Relaxed structures from a DFT study of CO adsorbed on bare W(110)

They can include metastable forms and reference structures, such as a clean host or a free molecule. Learned potentials proposed many of the starting structures, and made any amorphous part.

A slab (COW64), relaxed in r2SCAN+rVV10 with the first 32 atoms held:
66
Lattice="10.9511 0 0 -3.6504 10.3248 0 0 0 24" pbc="T T F"
W 0.913 1.291 5
W 3.65 1.291 5
W 6.388 1.291 5
W 9.126 1.291 5
W 0 3.872 5
W 2.738 3.872 5
W 5.476 3.872 5
W 8.213 3.872 5
W -0.913 6.453 5
W 1.825 6.453 5
W 4.563 6.453 5
W 7.301 6.453 5
W -1.825 9.034 5
W 0.913 9.034 5
W 3.65 9.034 5
W 6.388 9.034 5
W 0 0 7.235
W 2.738 0 7.235
W 5.476 0 7.235
W 8.213 0 7.235
W -0.913 2.581 7.235
W 1.825 2.581 7.235
W 4.563 2.581 7.235
W 7.301 2.581 7.235
W -1.825 5.162 7.235
W 0.913 5.162 7.235
W 3.65 5.162 7.235
W 6.388 5.162 7.235
W -2.738 7.744 7.235
W 0 7.744 7.235
W 2.738 7.744 7.235
W 5.476 7.744 7.235
W 2.723 3.85 9.444
W 0.912 1.29 9.481
W 3.656 1.286 9.48
W 6.389 1.289 9.474
W 9.124 1.293 9.479
W -0.007 3.876 9.48
W 5.466 3.873 9.489
W 8.208 3.876 9.476
W 1.83 6.444 9.489
W -0.914 6.454 9.473
W 4.566 6.457 9.472
W 7.287 6.461 9.489
W -1.822 9.033 9.479
W 0.919 9.031 9.476
W 3.662 9.024 9.489
W 6.4 9.051 9.462
W 0.009 0.013 11.63
W 2.744 0.005 11.637
W 8.211 0.005 11.633
W -0.91 2.589 11.637
W 1.838 2.599 11.623
W 4.574 2.571 11.644
W 7.3 2.585 11.642
W 6.412 5.124 11.65
W 0.899 5.169 11.644
W 9.115 5.164 11.644
W -2.733 7.743 11.633
W 0.004 7.744 11.642
W 2.694 7.753 11.65
W 1.83 10.315 11.644
W 3.665 5.183 11.712
W 5.495 7.771 11.73
C 4.487 6.35 13.092
O 5.08 7.188 13.817

A slab (COW64), relaxed in rev-vdW-DF2 with the first 32 atoms held:
66
Lattice="10.9873 0 0 -3.6624 10.3589 0 0 0 24.0792" pbc="T T F"
W 0.916 1.295 5.016
W 3.662 1.295 5.016
W 6.409 1.295 5.016
W 9.156 1.295 5.016
W 0 3.885 5.016
W 2.747 3.885 5.016
W 5.494 3.885 5.016
W 8.24 3.885 5.016
W -0.916 6.474 5.016
W 1.831 6.474 5.016
W 4.578 6.474 5.016
W 7.325 6.474 5.016
W -1.831 9.064 5.016
W 0.916 9.064 5.016
W 3.662 9.064 5.016
W 6.409 9.064 5.016
W 0 0 7.259
W 2.747 0 7.259
W 5.494 0 7.259
W 8.24 0 7.259
W -0.916 2.59 7.259
W 1.831 2.59 7.259
W 4.578 2.59 7.259
W 7.325 2.59 7.259
W -1.831 5.179 7.259
W 0.916 5.179 7.259
W 3.662 5.179 7.259
W 6.409 5.179 7.259
W -2.747 7.77 7.259
W 0 7.77 7.259
W 2.747 7.77 7.259
W 5.494 7.77 7.259
W 0.912 1.296 9.507
W 3.651 1.279 9.489
W 6.397 1.305 9.517
W 9.149 1.298 9.504
W 0.001 3.884 9.501
W 2.76 3.876 9.517
W 5.491 3.88 9.499
W 8.236 3.894 9.516
W -0.908 6.47 9.507
W 1.836 6.469 9.503
W 4.588 6.473 9.516
W 7.339 6.494 9.47
W -1.831 9.065 9.509
W 0.917 9.061 9.507
W 3.661 9.066 9.502
W 6.403 9.069 9.507
W 8.235 0.008 11.676
W 1.826 2.587 11.666
W 7.371 2.578 11.678
W 10.07 2.588 11.673
W -1.822 5.173 11.675
W 0.924 5.177 11.677
W 3.635 5.22 11.678
W 6.393 5.156 11.746
W -0.003 7.761 11.67
W 2.746 7.767 11.673
W 5.485 7.775 11.674
W 8.227 7.751 11.656
W -0.925 10.345 11.664
W 1.83 10.353 11.666
W 7.318 10.354 11.67
W 4.558 2.561 11.759
C 5.564 3.985 13.132
O 4.969 3.141 13.863

A slab (COW64), relaxed in vdW-DF2 with the first 32 atoms held:
66
Lattice="11.2424 0 0 -3.7475 10.5994 0 0 0 24.6384" pbc="T T F"
W 0.937 1.325 5.133
W 3.747 1.325 5.133
W 6.558 1.325 5.133
W 9.369 1.325 5.133
W 0 3.975 5.133
W 2.811 3.975 5.133
W 5.622 3.975 5.133
W 8.431 3.975 5.133
W -0.937 6.625 5.133
W 1.873 6.625 5.133
W 4.684 6.625 5.133
W 7.495 6.625 5.133
W -1.874 9.274 5.133
W 0.937 9.274 5.133
W 3.747 9.274 5.133
W 6.558 9.274 5.133
W 0 0 7.427
W 2.811 0 7.427
W 5.622 0 7.427
W 8.431 0 7.427
W -0.937 2.65 7.427
W 1.873 2.65 7.427
W 4.684 2.65 7.427
W 7.495 2.65 7.427
W -1.874 5.299 7.427
W 0.937 5.299 7.427
W 3.747 5.299 7.427
W 6.558 5.299 7.427
W -2.811 7.95 7.427
W 0 7.95 7.427
W 2.811 7.95 7.427
W 5.622 7.95 7.427
W 0.935 1.326 9.731
W 3.739 1.312 9.719
W 6.549 1.333 9.739
W 9.364 1.326 9.726
W 0.001 3.974 9.725
W 2.821 3.968 9.739
W 5.618 3.97 9.728
W 8.426 3.986 9.741
W -0.93 6.621 9.731
W 1.876 6.621 9.726
W 4.697 6.623 9.741
W 7.51 6.646 9.693
W -1.872 9.277 9.734
W 0.939 9.273 9.731
W 3.746 9.275 9.725
W 6.552 9.28 9.732
W 5.622 -0.001 11.941
W -0.935 2.645 11.95
W 1.873 2.65 11.941
W 7.561 2.621 11.947
W 3.699 5.353 11.947
W -0.005 7.942 11.945
W 2.806 7.95 11.95
W 8.414 7.924 11.93
W -0.945 10.587 11.941
W 7.49 10.592 11.945
W 8.429 0.001 11.953
W 4.67 2.63 12.024
W 0.939 5.297 11.953
W 6.53 5.261 12.042
W 9.371 5.29 11.95
W 5.612 7.948 11.95
C 5.713 4.104 13.494
O 5.147 3.303 14.262

A slab (COW64), relaxed in RPBE with the first 32 atoms held:
66
Lattice="11.0749 0 0 -3.6916 10.4415 0 0 0 24.2712" pbc="T T F"
W 0.923 1.306 5.057
W 3.691 1.306 5.057
W 6.46 1.306 5.057
W 9.229 1.306 5.057
W 0 3.916 5.057
W 2.769 3.916 5.057
W 5.538 3.916 5.057
W 8.306 3.916 5.057
W -0.923 6.526 5.057
W 1.846 6.526 5.057
W 4.615 6.526 5.057
W 7.383 6.526 5.057
W -1.846 9.136 5.057
W 0.923 9.136 5.057
W 3.691 9.136 5.057
W 6.46 9.136 5.057
W 0 0 7.317
W 2.769 0 7.317
W 5.538 0 7.317
W 8.306 0 7.317
W -0.923 2.61 7.317
W 1.846 2.61 7.317
W 4.615 2.61 7.317
W 7.384 2.61 7.317
W -1.846 5.22 7.317
W 0.923 5.22 7.317
W 3.691 5.22 7.317
W 6.46 5.22 7.317
W -2.769 7.831 7.317
W 0 7.831 7.317
W 2.769 7.831 7.317
W 5.538 7.831 7.317
W 7.398 6.547 9.549
W 0.92 1.307 9.585
W 3.681 1.29 9.571
W 6.449 1.315 9.595
W 9.223 1.308 9.583
W 0.001 3.915 9.579
W 2.781 3.908 9.595
W 5.534 3.911 9.578
W 8.301 3.925 9.595
W -0.916 6.521 9.586
W 1.851 6.521 9.582
W 4.625 6.524 9.595
W -1.845 9.138 9.587
W 0.925 9.134 9.585
W 3.69 9.138 9.581
W 6.454 9.141 9.586
W 8.292 7.812 11.748
W 8.301 0.008 11.768
W 1.841 2.61 11.758
W 7.43 2.596 11.772
W 10.149 2.608 11.767
W -1.837 5.213 11.768
W 0.931 5.219 11.769
W 6.44 5.192 11.844
W 3.663 5.261 11.772
W -0.004 7.823 11.761
W 2.768 7.828 11.767
W 5.527 7.836 11.767
W -0.931 10.429 11.756
W 1.847 10.437 11.758
W 7.377 10.436 11.761
W 4.599 2.588 11.85
C 5.612 4.022 13.247
O 5.034 3.201 14.013
